Relaxed structures: C2/m Al2O3(100) on Amm2 BaTiO3(100)

2 cells of Al2O3(100) on 2 of BaTiO3(100), with [001] along [010]; the film is strained by +1.0% and −2.1% in the plane and +0.4% along its normal. The learned potential PET-MAD placed the film on the substrate, for up to three pairs of terminations. DFT then relaxed up to 6 Å on each side of the interface, with the rest of the substrate held and the rest of the film rigid, and the same atoms of each slab alone.

The interface (32 Al, 10 Ba, 78 O and 10 Ti atoms), relaxed in r2SCAN+rVV10:
130
Lattice="-4.0028 4.0134 0 -4.024 -4.0134 0 0 0 56" pbc="T T F"
O -5.97 -1.949 7.554
O -1.956 -1.949 7.554
Ba -8.022 -0.003 7.601
Ba -4.009 -0.003 7.601
Ti -6.043 1.973 9.446
Ti -2.029 1.973 9.446
O -3.953 -1.967 9.46
O -5.979 0.068 9.46
O -1.966 0.068 9.46
O -3.942 2.046 9.46
O -5.971 -1.951 11.488
O -1.958 -1.951 11.488
Ba -8.021 0.003 11.497
Ba -4.007 0.003 11.497
O -3.937 -1.958 13.458
Ti -2.053 -2.048 13.458
O -5.971 0.081 13.458
O -1.958 0.081 13.458
Ti -2.043 1.965 13.458
O -3.927 2.055 13.458
Ba -4.019 -4.008 15.444
O -5.97 -1.952 15.444
O -1.957 -1.952 15.444
Ba -4.008 0.005 15.444
O -3.937 -1.958 17.43
Ti -2.053 -2.048 17.43
O -5.971 0.081 17.43
O -1.958 0.081 17.43
Ti -2.043 1.965 17.43
O -3.927 2.055 17.43
Ba -4.019 -4.008 19.416
O -5.97 -1.952 19.416
O -1.957 -1.952 19.416
Ba -4.008 0.005 19.416
Ti -2.071 -2.06 21.39
O -3.925 -1.949 21.415
O -5.968 0.096 21.387
O -1.949 0.093 21.415
Ti -2.056 1.948 21.389
O -3.912 2.059 21.387
O -5.995 -1.915 23.381
Ba -7.988 -0.031 23.443
Ba -4.045 0.039 23.443
O -5.924 2.036 23.383
Ti -2.151 -1.983 25.296
O -3.954 -1.942 25.259
O -1.942 0.064 25.259
Ti -1.978 1.867 25.294
O -5.936 0.172 25.5
O -3.838 2.096 25.499
O -5.941 -1.873 27.308
O -5.878 2.088 27.32
O -7.763 -0.052 27.479
Al -5.904 0.082 27.454
O -4.061 0.26 27.451
Al -3.919 2.116 27.454
Al -4.851 -2.964 28.272
Al -2.97 -0.825 28.265
O -3.923 -1.881 29.264
O -5.891 0.081 29.349
O -1.915 0.127 29.264
O -3.885 2.091 29.349
Al -6.923 -0.898 30.358
Al -4.908 1.106 30.36
Al -3.856 -1.954 31.126
Al -1.845 0.052 31.126
O -4.017 -3.805 31.178
O -2.002 -1.802 31.182
O -5.829 -1.991 31.287
O -3.813 0.012 31.286
O -3.98 -1.828 33.058
O -1.968 0.178 33.058
Al -5.95 -1.874 33.233
O -5.792 -0.02 33.179
Al -3.938 0.133 33.233
O -3.78 1.987 33.179
Al -6.899 1.086 33.98
Al -4.887 3.093 33.98
O -3.938 -3.893 34.989
O -1.926 -1.887 34.989
O -5.862 -1.951 35.093
O -3.85 0.056 35.093
Al -4.893 -0.911 36.102
Al -2.881 1.096 36.102
Al -7.855 0.04 36.849
Al -5.843 2.047 36.849
O -6 0.194 36.903
O -3.988 2.201 36.903
O -3.806 -2.009 37.024
O -1.794 -0.002 37.024
O -3.969 -3.851 38.785
O -1.957 -1.844 38.785
O -5.781 -2.043 38.906
O -3.769 -0.036 38.906
Al -3.926 -1.89 38.96
Al -1.915 0.117 38.96
Al -6.888 -0.936 39.707
Al -4.876 1.07 39.707
O -5.918 0.104 40.716
O -3.906 2.111 40.716
O -3.839 -1.967 40.82
O -1.827 0.04 40.82
Al -4.882 -2.934 41.829
Al -2.87 -0.927 41.829
O -5.989 -1.829 42.631
Al -5.832 0.024 42.576
O -3.977 0.178 42.631
Al -3.82 2.031 42.576
O -7.798 -0.018 42.751
O -5.786 1.989 42.751
O -5.953 0.14 44.505
O -3.941 2.147 44.505
O -3.745 -2.075 44.605
O -1.733 -0.069 44.605
Al -7.913 0.092 44.709
Al -5.901 2.099 44.709
Al -4.852 -0.964 45.378
Al -2.84 1.043 45.378
O -5.885 -1.94 46.373
O -3.873 0.067 46.373
O -7.85 0.031 46.59
O -5.838 2.038 46.59
Al -6.856 1.047 47.629
Al -4.844 3.053 47.629
Al -5.867 -1.957 48.19
Al -3.855 0.05 48.19
O -3.988 -1.829 48.434
O -1.976 0.178 48.434
O -5.729 -0.083 48.456
O -3.717 1.924 48.456

The strained slab of C2/m Al2O3(100) alone (32 Al and 48 O atoms), relaxed in r2SCAN+rVV10:
80
Lattice="-4.0028 4.0134 0 -4.024 -4.0134 0 0 0 34.56" pbc="T T F"
O -6.052 -1.764 6.729
O -4.041 0.242 6.729
O -7.797 -0.015 6.753
O -5.785 1.992 6.753
Al -5.916 0.111 6.991
Al -3.904 2.118 6.991
Al -4.928 -2.892 7.555
Al -2.916 -0.885 7.555
O -3.933 -1.877 8.592
O -1.921 0.129 8.592
O -5.897 0.092 8.808
O -3.885 2.099 8.808
Al -6.93 -0.884 9.804
Al -4.918 1.122 9.804
Al -3.869 -1.941 10.475
Al -1.857 0.066 10.475
O -4.035 -3.786 10.569
O -2.023 -1.78 10.569
O -5.827 -1.991 10.672
O -3.815 0.016 10.672
O -3.98 -1.827 12.434
O -1.968 0.179 12.434
Al -5.949 -1.873 12.61
O -5.792 -0.019 12.555
Al -3.937 0.134 12.61
O -3.78 1.988 12.555
Al -6.898 1.087 13.356
Al -4.886 3.094 13.356
O -3.938 -3.892 14.365
O -1.926 -1.886 14.365
O -5.862 -1.95 14.469
O -3.85 0.057 14.469
Al -4.892 -0.91 15.478
Al -2.88 1.097 15.478
Al -7.854 0.041 16.225
Al -5.842 2.048 16.225
O -5.999 0.195 16.28
O -3.987 2.202 16.28
O -3.806 -2.008 16.4
O -1.794 -0.001 16.4
O -3.969 -3.85 18.162
O -1.957 -1.844 18.162
O -5.781 -2.042 18.282
Al -3.926 -1.889 18.337
O -3.769 -0.035 18.282
Al -1.914 0.118 18.337
Al -6.887 -0.936 19.084
Al -4.875 1.071 19.084
O -5.918 0.105 20.092
O -3.906 2.111 20.092
O -3.839 -1.966 20.197
O -1.827 0.04 20.197
Al -4.881 -2.933 21.206
Al -2.869 -0.926 21.206
O -5.988 -1.828 22.007
Al -5.831 0.025 21.952
O -3.976 0.179 22.007
Al -3.819 2.031 21.952
O -7.798 -0.017 22.127
O -5.786 1.989 22.127
O -5.953 0.141 23.882
O -3.941 2.148 23.882
O -3.745 -2.075 23.981
O -1.733 -0.068 23.981
Al -7.913 0.093 24.085
Al -5.901 2.099 24.085
Al -4.852 -0.963 24.754
Al -2.84 1.044 24.754
O -5.885 -1.939 25.749
O -3.873 0.068 25.749
O -7.849 0.032 25.966
O -5.837 2.038 25.966
Al -6.856 1.047 27.005
Al -4.844 3.054 27.005
Al -5.867 -1.956 27.567
Al -3.855 0.051 27.567
O -3.987 -1.828 27.81
O -5.729 -0.082 27.833
O -1.975 0.178 27.81
O -3.717 1.925 27.833

The interface (32 Al, 10 Ba, 78 O and 10 Ti atoms), relaxed in r2SCAN+rVV10:
130
Lattice="-4.0028 4.0134 0 -4.024 -4.0134 0 0 0 56" pbc="T T F"
O -3.867 -1.916 7.302
O -5.926 0.146 7.303
O -1.912 0.146 7.303
O -3.857 2.097 7.302
Ti -6.071 1.95 7.423
Ti -2.057 1.95 7.423
Ba -8.018 0.006 9.22
Ba -4.005 0.006 9.22
O -5.963 -1.945 9.302
O -5.952 2.068 9.302
Ti -2.073 -2.066 11.305
O -3.916 -1.949 11.288
O -5.96 0.1 11.289
O -1.947 0.1 11.289
Ti -2.062 1.947 11.305
O -3.906 2.064 11.288
Ba -4.019 -4.008 13.27
O -5.97 -1.952 13.27
O -1.957 -1.952 13.27
Ba -4.008 0.005 13.27
O -3.937 -1.958 15.255
Ti -2.053 -2.048 15.255
O -5.971 0.081 15.255
O -1.958 0.081 15.255
Ti -2.043 1.965 15.255
O -3.927 2.055 15.255
Ba -4.019 -4.008 17.241
O -5.97 -1.952 17.241
O -1.957 -1.952 17.241
Ba -4.008 0.005 17.241
O -3.937 -1.958 19.227
Ti -2.053 -2.048 19.227
O -5.971 0.081 19.227
O -1.958 0.081 19.227
Ti -2.043 1.965 19.227
O -3.927 2.055 19.227
Ba -4.016 -4.005 21.193
O -1.966 -1.962 21.243
O -5.963 -1.945 21.166
Ba -4.006 0.008 21.211
O -3.912 -1.956 23.223
Ti -2.031 -2.022 23.171
O -1.961 0.037 23.216
O -5.969 0.106 23.227
O -3.97 2.052 23.22
Ti -2.038 1.972 23.26
O -5.958 -1.947 25.032
Ba -4.008 -3.996 25.056
Ba -4.011 0.006 25.213
O -1.976 -1.962 25.459
Al -5.97 2.046 27.354
O -3.895 -2.1 27.577
O -1.825 -0.039 27.574
O -6.107 0.119 27.554
O -4.041 2.182 27.551
Al -7.977 0.038 28
Al -4.986 -0.967 28.471
Al -2.957 1.056 28.463
O -5.997 -1.951 29.494
O -3.98 0.056 29.464
O -5.947 2.026 29.605
O -7.956 0.017 29.736
Al -2.939 -2.93 30.661
Al -0.998 -0.995 30.66
Al -5.927 -2.018 31.378
O -4.08 -1.849 31.442
Al -3.921 -0.005 31.363
O -2.076 0.149 31.441
O -5.873 -0.054 31.552
O -3.868 1.946 31.552
O -6.045 -1.897 33.319
O -4.033 0.109 33.319
O -7.857 -0.089 33.439
O -5.845 1.918 33.439
Al -6.002 0.064 33.494
Al -3.99 2.071 33.494
Al -4.96 -2.996 34.24
Al -2.948 -0.989 34.24
O -3.991 -1.956 35.249
O -1.979 0.051 35.249
O -5.915 -0.013 35.353
O -3.903 1.993 35.353
Al -6.957 -0.98 36.362
Al -4.945 1.027 36.362
Al -3.904 -2.036 37.109
Al -1.892 -0.029 37.109
O -4.061 -3.888 37.164
O -2.049 -1.882 37.164
O -5.871 -2.078 37.284
O -3.859 -0.071 37.284
O -4.022 -1.914 39.046
O -2.01 0.093 39.046
Al -5.991 -1.959 39.221
O -5.834 -0.105 39.167
Al -3.979 0.048 39.221
O -3.822 1.901 39.167
Al -6.94 1.001 39.968
Al -4.928 3.008 39.968
O -7.983 0.035 40.977
O -5.971 2.041 40.977
O -5.904 -2.036 41.081
O -3.892 -0.03 41.081
Al -4.934 -0.996 42.09
Al -2.922 1.01 42.09
Al -7.896 -0.045 42.836
Al -5.884 1.961 42.836
O -6.041 0.109 42.891
O -4.029 2.115 42.891
O -3.848 -2.094 43.011
O -1.836 -0.087 43.011
O -4.015 -3.942 44.766
O -2.003 -1.936 44.766
O -5.81 -2.145 44.865
O -3.798 -0.138 44.865
Al -3.963 -1.984 44.969
Al -1.951 0.023 44.969
Al -6.917 -1.033 45.638
Al -4.905 0.974 45.638
O -5.938 -0.002 46.633
O -3.926 2.004 46.633
O -3.9 -2.045 46.85
O -1.888 -0.038 46.85
Al -4.918 -3.036 47.89
Al -2.906 -1.029 47.89
Al -5.92 -0.019 48.451
Al -3.908 1.987 48.451
O -6.052 -1.898 48.694
O -7.794 -0.152 48.717
O -4.04 0.108 48.694
O -5.782 1.855 48.717
